Relaxed structures from a DFT study of Si on W's site in free-standing monolayer 2H-WSe2

They can include metastable forms and reference structures, such as a clean host or a free molecule. Learned potentials proposed many of the starting structures, and made any amorphous part.

A slab (Se72SiW35), relaxed in HSE06:
108
Lattice="19.7233 0 0 -9.8616 17.0809 0 0 0 19" pbc="T T F"
Se 16.375 1.932 7.692
Se 0.028 2.043 7.652
Se -1.664 4.795 7.739
Se 1.667 4.814 7.742
Se 6.526 13.23 7.743
Se 8.105 16.035 7.653
Se 4.877 16.125 7.74
Se 6.571 1.884 7.844
Se 9.843 1.898 7.813
Se 13.112 1.903 7.777
Se 4.937 4.732 7.824
Se 8.212 4.742 7.824
Se 11.489 4.754 7.803
Se 14.769 4.773 7.776
Se -3.298 7.614 7.793
Se -0.005 7.615 7.792
Se 3.296 7.602 7.806
Se 6.578 7.589 7.815
Se 9.861 7.598 7.824
Se 13.139 7.607 7.812
Se 1.637 10.442 7.8
Se 4.926 10.425 7.806
Se 8.231 10.439 7.824
Se 11.515 10.448 7.844
Se -4.932 10.45 7.835
Se -1.651 10.451 7.814
Se -0.015 13.284 7.814
Se 3.265 13.277 7.793
Se -1.655 16.127 7.836
Se 1.618 16.13 7.794
Se 3.307 1.828 7.883
Se -6.564 13.31 7.887
Se -3.298 13.291 7.86
Se 9.931 13.303 7.884
Se -4.947 16.109 7.887
Se -8.383 16.226 8.211
Si 19.194 0.306 9.142
W 16.374 0.043 9.357
W 14.776 2.856 9.414
W 18.012 2.878 9.356
W 1.68 2.963 9.416
W -3.29 5.705 9.436
W 0 5.695 9.428
W 8.135 14.144 9.417
W 4.93 14.233 9.429
W 3.276 17.077 9.437
W 9.866 0.001 9.477
W 4.94 2.849 9.505
W 8.218 2.845 9.49
W 11.495 2.852 9.46
W 3.28 5.705 9.465
W 6.571 5.699 9.483
W 9.858 5.695 9.479
W 13.139 5.699 9.46
W -1.65 8.544 9.461
W 1.643 8.547 9.461
W 4.932 8.539 9.473
W 8.212 8.541 9.483
W 11.506 8.541 9.49
W 14.793 8.536 9.477
W -6.559 11.38 9.52
W -3.278 11.378 9.499
W 0.003 11.385 9.474
W 3.281 11.384 9.461
W 6.561 11.387 9.466
W 9.864 11.378 9.506
W -1.631 14.23 9.499
W 1.637 14.237 9.462
W -3.273 17.07 9.52
W -8.137 14.174 9.639
W -4.914 14.224 9.561
W -6.482 17.039 9.639
Se 0.044 1.811 10.908
Se 8.315 16.137 10.909
Se 9.874 1.901 11.139
Se 13.157 1.899 11.097
Se 16.432 1.9 11.056
Se -1.646 4.713 11.075
Se 8.218 4.75 11.144
Se 11.509 4.743 11.13
Se 14.795 4.737 11.096
Se 1.624 4.779 11.13
Se 4.923 4.762 11.145
Se -3.281 7.574 11.123
Se -0.006 7.58 11.107
Se 3.281 7.598 11.129
Se 6.569 7.594 11.145
Se 9.857 7.589 11.144
Se 13.152 7.579 11.139
Se -1.627 10.422 11.143
Se 1.647 10.436 11.131
Se 4.922 10.439 11.129
Se 8.198 10.436 11.145
Se 0.022 13.278 11.143
Se 3.293 13.295 11.108
Se 6.534 13.285 11.131
Se 1.661 16.135 11.124
Se 4.957 16.15 11.076
Se 3.263 1.94 11.162
Se 6.586 1.906 11.167
Se -4.911 10.408 11.161
Se 11.504 10.424 11.167
Se -3.244 13.259 11.18
Se 9.812 13.284 11.163
Se -1.608 16.129 11.161
Se -6.502 13.213 11.255
Se -8.048 16.034 11.348
Se -4.832 16.105 11.254

A slab (Se72SiW35, charge -1, net moment 1 μB), relaxed in r2SCAN+rVV10:
108
Lattice="19.7951 0 0 -9.8975 17.143 0 0 0 19" pbc="T T F"
Se 16.45 1.93 7.693
Se 0.032 2.075 7.653
Se -1.668 4.827 7.733
Se 1.672 4.846 7.736
Se 6.57 13.283 7.748
Se 8.167 16.092 7.654
Se 4.911 16.181 7.733
Se 6.585 1.888 7.839
Se 9.879 1.901 7.806
Se 13.169 1.907 7.771
Se 4.947 4.743 7.821
Se 8.238 4.754 7.818
Se 11.533 4.766 7.796
Se 14.829 4.788 7.769
Se -3.309 7.648 7.786
Se 3.308 7.634 7.8
Se 6.598 7.611 7.809
Se 9.897 7.618 7.813
Se 13.191 7.631 7.806
Se -0.004 7.652 7.785
Se -4.948 10.49 7.823
Se -1.656 10.494 7.808
Se 1.644 10.484 7.794
Se 4.942 10.464 7.793
Se 8.254 10.467 7.814
Se 11.564 10.476 7.836
Se -0.012 13.335 7.807
Se 3.285 13.326 7.786
Se 9.966 13.313 7.831
Se -1.663 16.184 7.83
Se 1.633 16.187 7.789
Se 3.298 1.825 7.893
Se -3.311 13.338 7.851
Se -6.595 13.355 7.884
Se -4.979 16.169 7.88
Se -8.442 16.278 8.217
Si 19.271 0.331 9.155
W 16.453 0.024 9.358
W 14.839 2.865 9.41
W 18.087 2.912 9.357
W 1.68 2.999 9.422
W -3.302 5.733 9.433
W 0 5.731 9.427
W 8.227 14.182 9.412
W 4.954 14.288 9.424
W 3.301 17.136 9.433
W 8.245 2.85 9.486
W 4.948 2.853 9.507
W 11.54 2.857 9.455
W 3.29 5.733 9.465
W 6.59 5.713 9.479
W 9.894 5.711 9.473
W 13.191 5.715 9.455
W -4.946 8.572 9.473
W -1.655 8.581 9.459
W 1.65 8.584 9.459
W 4.949 8.575 9.469
W 8.243 8.561 9.475
W 11.547 8.563 9.483
W -6.574 11.418 9.512
W -3.292 11.419 9.495
W 0.004 11.431 9.471
W 3.297 11.424 9.457
W 6.576 11.423 9.458
W 9.899 11.416 9.489
W -1.638 14.279 9.495
W 1.648 14.287 9.458
W -3.29 17.129 9.515
W 0.007 17.141 9.472
W 11.562 14.206 9.601
W -4.93 14.278 9.554
W -6.528 17.076 9.648
Se 0.037 1.87 10.923
Se 8.391 16.192 10.902
Se 9.91 1.904 11.137
Se 13.212 1.904 11.094
Se 16.503 1.901 11.052
Se -1.653 4.748 11.08
Se 1.629 4.816 11.139
Se 4.937 4.776 11.146
Se 8.246 4.762 11.141
Se 11.552 4.756 11.126
Se 14.853 4.752 11.096
Se -3.294 7.609 11.123
Se -0.006 7.62 11.11
Se 3.295 7.633 11.13
Se 6.592 7.619 11.14
Se 9.893 7.611 11.142
Se 13.201 7.605 11.135
Se -1.633 10.466 11.142
Se 1.655 10.479 11.131
Se 4.942 10.48 11.131
Se 8.228 10.467 11.134
Se 0.024 13.33 11.143
Se 3.314 13.343 11.106
Se 6.58 13.336 11.113
Se 1.674 16.192 11.121
Se 4.989 16.203 11.079
Se 3.26 1.939 11.162
Se 6.604 1.907 11.166
Se -4.931 10.451 11.163
Se 11.545 10.457 11.157
Se -6.559 13.278 11.231
Se -3.261 13.308 11.179
Se 9.849 13.3 11.167
Se -1.615 16.186 11.158
Se -8.097 16.098 11.347
Se -4.852 16.157 11.254

A slab (Se72SiW35, charge -1, net moment 1 μB), relaxed in r2SCAN+rVV10:
108
Lattice="19.7951 0 0 -9.8975 17.143 0 0 0 19" pbc="T T F"
Se 3.322 1.918 7.829
Se 6.61 1.901 7.84
Se 9.902 1.902 7.834
Se 13.2 1.897 7.838
Se -1.648 4.819 7.797
Se 1.658 4.798 7.817
Se 4.953 4.771 7.84
Se 8.253 4.76 7.835
Se 11.553 4.758 7.839
Se 14.853 4.761 7.838
Se -3.3 7.63 7.836
Se 0.004 7.633 7.84
Se 3.302 7.629 7.831
Se 6.6 7.617 7.835
Se 9.901 7.615 7.836
Se 13.201 7.616 7.834
Se -4.942 10.473 7.832
Se -1.648 10.48 7.831
Se 1.645 10.478 7.832
Se 4.94 10.466 7.831
Se 8.242 10.468 7.84
Se 11.555 10.468 7.84
Se -6.577 13.316 7.816
Se -3.295 13.33 7.841
Se -0.003 13.329 7.83
Se 3.287 13.321 7.84
Se 6.567 13.305 7.815
Se 9.897 13.31 7.832
Se -4.925 16.181 7.816
Se -1.644 16.185 7.832
Se 1.639 16.184 7.836
Se 4.899 16.158 7.795
Se 0.004 1.925 7.927
Se 16.517 1.892 7.864
Se -8.266 16.199 7.929
Se 8.23 16.174 7.925
W 3.389 0.025 9.499
W 11.55 2.849 9.5
W 1.732 2.936 9.5
W 4.958 2.86 9.5
W 8.259 2.856 9.5
W 14.847 2.856 9.5
W -1.668 2.993 9.501
W -3.285 5.727 9.5
W -0.004 5.725 9.5
W 3.293 5.739 9.5
W 6.605 5.717 9.5
W 9.901 5.712 9.5
W 13.204 5.715 9.5
W -4.949 8.574 9.5
W -1.65 8.584 9.5
W 1.657 8.581 9.5
W 4.947 8.571 9.5
W 8.248 8.564 9.5
W 11.553 8.562 9.5
W -6.578 11.428 9.5
W -3.294 11.421 9.5
W -0.003 11.429 9.5
W 3.293 11.415 9.5
W 6.573 11.421 9.5
W 9.899 11.418 9.5
W 8.212 14.174 9.5
W 11.576 14.196 9.5
W -4.95 14.285 9.5
W -1.641 14.284 9.5
W 1.637 14.278 9.5
W 4.937 14.281 9.5
Si -9.885 17.137 9.498
W -3.289 17.124 9.5
W -0.003 17.141 9.5
W 3.295 17.123 9.5
W 6.468 17.09 9.5
Se 0.004 1.926 11.074
Se 16.516 1.892 11.137
Se -8.266 16.2 11.069
Se 8.231 16.175 11.073
Se 3.322 1.917 11.171
Se 6.61 1.901 11.16
Se 9.902 1.902 11.166
Se 13.2 1.897 11.162
Se -1.648 4.819 11.204
Se 1.658 4.798 11.184
Se 4.953 4.77 11.16
Se 8.253 4.76 11.165
Se 11.553 4.758 11.161
Se 14.853 4.761 11.163
Se -3.3 7.63 11.164
Se 0.004 7.634 11.16
Se 3.302 7.629 11.17
Se 6.6 7.617 11.165
Se 9.901 7.615 11.164
Se 13.201 7.616 11.166
Se -4.942 10.473 11.168
Se -1.648 10.48 11.17
Se 1.645 10.478 11.168
Se 4.94 10.466 11.17
Se 8.242 10.468 11.16
Se 11.555 10.468 11.161
Se -6.577 13.316 11.185
Se -3.295 13.331 11.158
Se -0.003 13.329 11.169
Se 3.287 13.321 11.16
Se 6.567 13.305 11.185
Se 9.897 13.309 11.168
Se -4.926 16.181 11.183
Se -1.644 16.185 11.168
Se 1.639 16.184 11.164
Se 4.899 16.158 11.205

A slab (Se72SiW35, charge -1, net moment 1 μB), relaxed in HSE06:
108
Lattice="19.7233 0 0 -9.8616 17.0809 0 0 0 19" pbc="T T F"
Se 16.388 1.924 7.706
Se 0.026 2.068 7.668
Se -1.665 4.81 7.742
Se 1.665 4.83 7.743
Se 8.139 16.04 7.67
Se 4.893 16.124 7.742
Se 6.562 1.881 7.844
Se 9.843 1.894 7.813
Se 13.12 1.9 7.781
Se 4.928 4.726 7.827
Se 8.208 4.736 7.824
Se 11.491 4.749 7.804
Se 14.774 4.771 7.778
Se -3.298 7.621 7.794
Se -0.005 7.625 7.793
Se 3.295 7.608 7.807
Se 6.573 7.584 7.815
Se 9.86 7.59 7.819
Se 13.143 7.603 7.813
Se 1.638 10.447 7.801
Se 4.924 10.428 7.8
Se 8.223 10.428 7.82
Se 11.522 10.436 7.841
Se -4.93 10.451 7.83
Se -1.65 10.456 7.815
Se 6.548 13.238 7.757
Se -0.012 13.288 7.814
Se 3.274 13.279 7.795
Se 9.929 13.259 7.834
Se -1.656 16.125 7.836
Se 1.627 16.129 7.797
Se 3.286 1.819 7.898
Se -6.572 13.304 7.89
Se -3.3 13.29 7.857
Se -4.958 16.11 7.883
Se -8.411 16.217 8.215
Si 19.225 0.319 9.165
W 16.388 0.027 9.367
W 14.782 2.856 9.417
W 18.015 2.905 9.365
W 1.673 2.991 9.424
W -3.291 5.714 9.438
W -0.001 5.711 9.432
W 8.203 14.13 9.415
W 4.937 14.239 9.429
W 3.288 17.074 9.439
W 9.868 -0.001 9.476
W 4.931 2.843 9.508
W 8.214 2.84 9.488
W 11.496 2.847 9.46
W 3.277 5.713 9.468
W 6.565 5.693 9.482
W 9.857 5.691 9.477
W 13.142 5.695 9.459
W -4.929 8.542 9.477
W 4.931 8.545 9.472
W 8.212 8.529 9.478
W 11.504 8.531 9.486
W -1.65 8.551 9.463
W 1.643 8.554 9.462
W -6.551 11.374 9.514
W -3.281 11.378 9.498
W 0.004 11.391 9.474
W 3.285 11.383 9.461
W 6.552 11.382 9.461
W 9.863 11.372 9.492
W -1.633 14.228 9.498
W 1.642 14.236 9.462
W -3.278 17.068 9.516
W -4.912 14.228 9.555
W 11.513 14.151 9.6
W -6.502 17.014 9.645
Se 0.032 1.863 10.923
Se 8.364 16.14 10.9
Se 9.872 1.897 11.137
Se 13.161 1.897 11.097
Se 16.439 1.897 11.056
Se -1.649 4.734 11.082
Se 8.215 4.745 11.141
Se 11.509 4.739 11.127
Se 14.798 4.737 11.098
Se 1.623 4.8 11.139
Se 4.918 4.759 11.145
Se -3.283 7.583 11.124
Se -0.007 7.594 11.11
Se 3.283 7.606 11.129
Se 6.567 7.591 11.14
Se 9.856 7.583 11.142
Se 13.152 7.578 11.135
Se -1.628 10.43 11.141
Se 1.649 10.442 11.13
Se 4.924 10.442 11.131
Se 8.197 10.428 11.133
Se 0.022 13.282 11.142
Se 3.303 13.296 11.106
Se 6.559 13.289 11.112
Se 1.666 16.134 11.122
Se 4.968 16.145 11.083
Se 3.248 1.932 11.158
Se 6.58 1.9 11.165
Se -4.914 10.414 11.162
Se 11.503 10.418 11.156
Se -6.538 13.231 11.226
Se 9.811 13.247 11.167
Se -3.251 13.261 11.177
Se -1.611 16.128 11.157
Se -8.073 16.042 11.332
Se -4.836 16.098 11.251

A slab (Se72SiW35, charge -1, net moment 1 μB), relaxed in HSE06:
108
Lattice="19.7233 0 0 -9.8616 17.0809 0 0 0 19" pbc="T T F"
Se 3.313 1.913 7.832
Se 6.586 1.896 7.843
Se 9.865 1.896 7.837
Se 13.151 1.892 7.84
Se 8.222 4.745 7.838
Se 11.51 4.742 7.842
Se 14.799 4.746 7.84
Se -1.642 4.803 7.8
Se 1.652 4.782 7.822
Se 4.935 4.757 7.842
Se -3.289 7.604 7.84
Se 0.004 7.607 7.843
Se 3.289 7.604 7.833
Se 6.575 7.591 7.838
Se 9.864 7.589 7.838
Se 13.152 7.59 7.837
Se -4.926 10.437 7.835
Se -1.643 10.444 7.834
Se 1.638 10.442 7.836
Se 4.921 10.43 7.833
Se 8.21 10.429 7.843
Se 11.513 10.43 7.844
Se -6.559 13.272 7.821
Se -3.287 13.286 7.846
Se -0.004 13.283 7.834
Se 3.275 13.275 7.843
Se 6.546 13.259 7.822
Se 9.862 13.255 7.832
Se -4.911 16.126 7.82
Se -1.64 16.129 7.835
Se 1.632 16.127 7.84
Se 4.88 16.102 7.8
Se 0.006 1.918 7.932
Se 16.456 1.887 7.868
Se -8.245 16.147 7.933
Se 8.203 16.116 7.931
W 3.373 0.032 9.499
W 9.857 0 9.5
W 8.229 2.848 9.499
W 11.508 2.84 9.5
W 14.789 2.849 9.5
W 1.727 2.923 9.5
W 4.941 2.854 9.499
W -1.662 2.984 9.501
W -3.275 5.708 9.5
W -0.005 5.706 9.5
W 3.282 5.722 9.499
W 6.581 5.698 9.499
W 9.864 5.692 9.5
W 13.156 5.696 9.5
W -4.932 8.545 9.5
W 4.928 8.542 9.5
W 8.218 8.533 9.5
W 11.51 8.531 9.5
W -1.644 8.555 9.5
W 1.65 8.552 9.5
W -6.555 11.388 9.5
W -3.284 11.382 9.5
W -0.004 11.39 9.5
W 3.281 11.376 9.5
W 6.548 11.377 9.5
W 9.861 11.374 9.5
W 8.193 14.124 9.5
W 11.521 14.144 9.5
W -4.937 14.238 9.5
W -1.637 14.235 9.5
W 1.631 14.228 9.5
W 4.918 14.232 9.5
W 6.446 17.029 9.5
Si -9.845 17.071 9.499
W -3.278 17.064 9.5
W 3.281 17.064 9.5
Se 0.006 1.92 11.069
Se 16.456 1.887 11.132
Se -8.245 16.148 11.065
Se 8.203 16.116 11.067
Se 3.313 1.913 11.167
Se 6.586 1.896 11.155
Se 9.865 1.897 11.163
Se 13.151 1.893 11.16
Se 8.222 4.745 11.161
Se 11.51 4.742 11.157
Se 14.799 4.746 11.159
Se -1.642 4.804 11.2
Se 1.653 4.782 11.177
Se 4.935 4.757 11.156
Se -3.289 7.605 11.16
Se 0.004 7.607 11.156
Se 3.289 7.604 11.166
Se 6.575 7.591 11.161
Se 9.864 7.588 11.161
Se 13.152 7.59 11.163
Se -4.926 10.437 11.164
Se -1.643 10.444 11.165
Se 1.638 10.442 11.164
Se 4.921 10.43 11.166
Se 8.21 10.429 11.157
Se 11.513 10.43 11.156
Se -6.559 13.272 11.179
Se -3.287 13.286 11.154
Se -0.005 13.283 11.165
Se 3.275 13.275 11.157
Se 6.547 13.259 11.178
Se 9.862 13.256 11.168
Se -4.912 16.126 11.179
Se -1.64 16.129 11.164
Se 1.632 16.127 11.16
Se 4.881 16.102 11.2

A slab (Se72SiW35, charge -2), relaxed in r2SCAN+rVV10:
108
Lattice="19.7951 0 0 -9.8975 17.143 0 0 0 19" pbc="T T F"
Se 16.466 1.922 7.693
Se 0.044 2.046 7.657
Se -1.66 4.815 7.718
Se 1.675 4.828 7.73
Se 6.554 13.277 7.73
Se 8.147 16.08 7.656
Se 4.899 16.173 7.718
Se 3.33 1.843 7.833
Se 6.598 1.888 7.82
Se 9.885 1.9 7.791
Se 13.175 1.904 7.757
Se 4.95 4.755 7.8
Se 8.244 4.757 7.798
Se 11.539 4.767 7.782
Se 14.836 4.782 7.757
Se -3.305 7.641 7.774
Se -0.001 7.645 7.771
Se 3.305 7.635 7.778
Se 6.6 7.618 7.793
Se 9.899 7.624 7.798
Se 13.194 7.632 7.791
Se -4.947 10.491 7.808
Se -1.656 10.491 7.791
Se 1.64 10.482 7.779
Se 4.938 10.463 7.778
Se 8.254 10.477 7.8
Se 11.561 10.485 7.821
Se -3.311 13.34 7.834
Se -0.016 13.332 7.791
Se 3.277 13.321 7.771
Se 9.967 13.336 7.832
Se -1.661 16.182 7.808
Se 1.628 16.184 7.774
Se -6.598 13.363 7.865
Se -4.975 16.175 7.865
Se -8.454 16.309 8.225
Si 19.272 0.301 9.173
W 16.433 0.005 9.352
W 11.546 2.856 9.439
W 14.844 2.859 9.398
W 18.109 2.911 9.352
W 1.718 2.96 9.403
W -3.293 5.725 9.42
W 0.001 5.724 9.412
W 3.288 5.742 9.445
W 13.197 5.716 9.439
W -1.651 8.579 9.443
W 1.652 8.582 9.442
W 3.291 11.421 9.442
W 6.568 11.423 9.444
W 8.194 14.174 9.403
W 1.642 14.283 9.443
W 4.941 14.28 9.411
W 3.294 17.132 9.419
W 4.95 2.856 9.476
W 8.252 2.856 9.466
W 6.598 5.718 9.458
W 9.897 5.714 9.455
W -4.943 8.572 9.456
W 4.944 8.574 9.451
W 8.245 8.569 9.458
W 11.55 8.568 9.466
W -6.573 11.425 9.493
W -3.29 11.421 9.478
W 0 11.429 9.455
W 9.898 11.427 9.476
W -4.934 14.277 9.535
W -1.638 14.282 9.477
W -3.284 17.123 9.493
W 0.003 17.138 9.456
W 3.366 -0.001 9.597
W -8.214 14.227 9.597
Se 0.059 1.834 10.902
Se 8.339 16.173 10.903
Se 16.512 1.896 11.036
Se 6.607 1.91 11.139
Se 9.911 1.904 11.117
Se 13.214 1.901 11.08
Se 3.288 1.952 11.147
Se -1.642 4.743 11.072
Se 14.858 4.749 11.08
Se 1.636 4.797 11.108
Se 4.941 4.779 11.119
Se 8.249 4.765 11.123
Se 11.555 4.757 11.108
Se -3.29 7.605 11.106
Se -0.002 7.614 11.093
Se 3.293 7.631 11.115
Se 6.593 7.622 11.12
Se 9.895 7.616 11.123
Se 13.204 7.608 11.118
Se -4.931 10.454 11.143
Se -1.636 10.464 11.126
Se 1.65 10.476 11.114
Se 4.936 10.475 11.115
Se 8.229 10.473 11.119
Se 11.546 10.466 11.139
Se 0.018 13.327 11.126
Se 3.303 13.337 11.093
Se 6.561 13.326 11.108
Se 9.851 13.318 11.147
Se -1.622 16.186 11.142
Se 1.666 16.19 11.105
Se 4.97 16.194 11.072
Se -6.553 13.285 11.217
Se -3.265 13.314 11.16
Se -4.884 16.175 11.217
Se -8.1 16.105 11.344

A slab (Se72SiW35, charge -2), relaxed in r2SCAN+rVV10:
108
Lattice="19.7951 0 0 -9.8975 17.143 0 0 0 19" pbc="T T F"
Se 3.311 1.912 7.838
Se 6.604 1.9 7.841
Se 9.898 1.903 7.836
Se 13.192 1.9 7.841
Se 16.486 1.912 7.838
Se -1.652 4.8 7.812
Se 1.652 4.799 7.812
Se 4.947 4.77 7.841
Se 8.247 4.762 7.838
Se 11.548 4.762 7.837
Se 14.849 4.77 7.841
Se -3.298 7.631 7.832
Se 0 7.631 7.841
Se 3.298 7.63 7.833
Se 6.596 7.621 7.836
Se 9.898 7.621 7.838
Se 13.199 7.621 7.836
Se -4.939 10.473 7.833
Se -1.645 10.479 7.831
Se 1.646 10.479 7.831
Se 4.939 10.472 7.832
Se 8.241 10.475 7.841
Se 11.555 10.475 7.841
Se -6.567 13.314 7.812
Se -3.29 13.329 7.841
Se 0 13.329 7.831
Se 3.29 13.329 7.841
Se 6.568 13.314 7.812
Se 9.898 13.322 7.838
Se -4.916 16.175 7.812
Se -1.641 16.185 7.833
Se 1.641 16.185 7.832
Se 4.915 16.175 7.811
Se 0 1.908 7.934
Se -8.245 16.19 7.934
Se 8.246 16.19 7.933
Si 0.001 0 9.5
W 3.407 0.012 9.5
W 16.387 0.01 9.5
W 1.713 2.945 9.5
W 4.952 2.86 9.5
W 8.252 2.856 9.5
W 11.543 2.856 9.5
W 14.844 2.859 9.5
W 18.083 2.947 9.5
W -3.285 5.738 9.5
W 0 5.723 9.5
W 3.286 5.738 9.5
W 6.599 5.72 9.5
W 9.898 5.715 9.5
W 13.196 5.72 9.5
W -4.944 8.575 9.5
W -1.653 8.584 9.5
W 1.653 8.584 9.5
W 4.944 8.575 9.5
W 8.245 8.57 9.5
W 11.551 8.569 9.5
W -6.572 11.43 9.5
W -3.291 11.421 9.5
W 0 11.429 9.5
W 3.291 11.421 9.5
W 6.572 11.43 9.5
W 9.898 11.426 9.5
W 8.203 14.188 9.5
W 11.593 14.188 9.5
W -4.942 14.283 9.5
W -1.638 14.284 9.5
W 1.638 14.284 9.5
W 4.942 14.283 9.5
W -3.286 17.121 9.5
W 0 17.139 9.5
W 3.286 17.121 9.5
Se 0 1.908 11.067
Se -8.245 16.19 11.067
Se 8.246 16.191 11.065
Se 3.311 1.912 11.163
Se 6.604 1.9 11.159
Se 9.898 1.903 11.164
Se 13.192 1.9 11.159
Se 16.485 1.911 11.161
Se -1.652 4.8 11.188
Se 1.652 4.799 11.188
Se 4.947 4.77 11.159
Se 8.247 4.762 11.163
Se 11.548 4.762 11.162
Se 14.849 4.77 11.159
Se -3.298 7.631 11.167
Se 0 7.631 11.159
Se 3.298 7.63 11.168
Se 6.596 7.621 11.164
Se 9.898 7.621 11.163
Se 13.199 7.621 11.164
Se -4.939 10.473 11.168
Se -1.645 10.479 11.168
Se 1.646 10.479 11.168
Se 4.939 10.473 11.167
Se 8.241 10.475 11.159
Se 11.555 10.475 11.16
Se -6.567 13.314 11.189
Se -3.289 13.329 11.159
Se 0 13.329 11.168
Se 3.29 13.329 11.159
Se 6.568 13.314 11.188
Se 9.897 13.322 11.162
Se -4.916 16.175 11.188
Se -1.641 16.185 11.168
Se 1.641 16.185 11.167
Se 4.915 16.175 11.188

A slab (Se72SiW35, charge -2), relaxed in HSE06:
108
Lattice="19.7233 0 0 -9.8616 17.0809 0 0 0 19" pbc="T T F"
Se 16.404 1.916 7.707
Se 0.039 2.036 7.674
Se -1.655 4.796 7.729
Se 1.668 4.809 7.738
Se 6.531 13.231 7.739
Se 8.118 16.029 7.675
Se 4.881 16.116 7.729
Se 3.323 1.841 7.833
Se 6.576 1.882 7.824
Se 9.85 1.894 7.798
Se 13.126 1.897 7.768
Se 4.933 4.741 7.805
Se 8.215 4.741 7.803
Se 11.498 4.749 7.79
Se 14.782 4.765 7.768
Se -3.293 7.613 7.783
Se -0.002 7.616 7.779
Se 3.292 7.608 7.784
Se 6.575 7.591 7.798
Se 9.864 7.596 7.803
Se 13.146 7.604 7.798
Se 1.633 10.444 7.786
Se 4.919 10.426 7.784
Se 8.222 10.438 7.805
Se 11.52 10.444 7.824
Se -4.929 10.452 7.813
Se -1.651 10.452 7.798
Se -3.3 13.292 7.838
Se -0.016 13.284 7.798
Se 3.265 13.275 7.779
Se 9.928 13.283 7.833
Se -1.654 16.123 7.813
Se 1.622 16.126 7.783
Se -6.575 13.312 7.866
Se -4.954 16.119 7.866
Se -8.423 16.25 8.221
Si 19.23 0.285 9.187
W 16.367 0.01 9.362
W 11.502 2.846 9.445
W 14.787 2.85 9.407
W 1.716 2.944 9.406
W 18.036 2.902 9.362
W -3.281 5.705 9.426
W -0.001 5.703 9.417
W 3.277 5.723 9.447
W 13.148 5.696 9.445
W -1.646 8.548 9.447
W 1.645 8.551 9.445
W 3.279 11.38 9.446
W 6.544 11.381 9.447
W 8.17 14.123 9.406
W 1.636 14.232 9.448
W 4.922 14.23 9.417
W 3.28 17.07 9.426
W 4.935 2.848 9.475
W 8.223 2.847 9.468
W 6.575 5.698 9.46
W 9.861 5.694 9.458
W -4.926 8.541 9.46
W 4.926 8.543 9.454
W 8.214 8.538 9.46
W 11.508 8.536 9.468
W -6.55 11.383 9.493
W -3.279 11.38 9.479
W -0.001 11.387 9.458
W 9.862 11.383 9.476
W -4.918 14.227 9.532
W -1.634 14.231 9.479
W -3.271 17.062 9.493
W 0.002 17.077 9.46
W 3.355 0.007 9.59
W 11.533 14.171 9.59
Se 0.057 1.825 10.902
Se 8.31 16.119 10.902
Se 16.447 1.891 11.042
Se 3.28 1.947 11.143
Se 6.583 1.903 11.136
Se 9.873 1.897 11.118
Se 13.163 1.894 11.084
Se -1.638 4.728 11.076
Se 8.219 4.748 11.122
Se 11.512 4.741 11.109
Se 14.803 4.734 11.084
Se 1.632 4.778 11.106
Se 4.924 4.763 11.117
Se -3.279 7.58 11.107
Se -0.002 7.586 11.093
Se 3.282 7.603 11.114
Se 6.569 7.594 11.118
Se 9.859 7.589 11.122
Se 13.155 7.581 11.118
Se -4.915 10.418 11.141
Se -1.631 10.428 11.126
Se 1.644 10.438 11.114
Se 4.918 10.437 11.114
Se 8.199 10.435 11.117
Se 11.505 10.427 11.136
Se 0.015 13.279 11.126
Se 3.291 13.289 11.094
Se 6.54 13.278 11.106
Se 9.815 13.266 11.143
Se -1.618 16.128 11.141
Se 1.657 16.131 11.107
Se 4.948 16.135 11.076
Se -6.533 13.24 11.209
Se -3.257 13.267 11.156
Se -4.871 16.119 11.209
Se -8.078 16.051 11.326
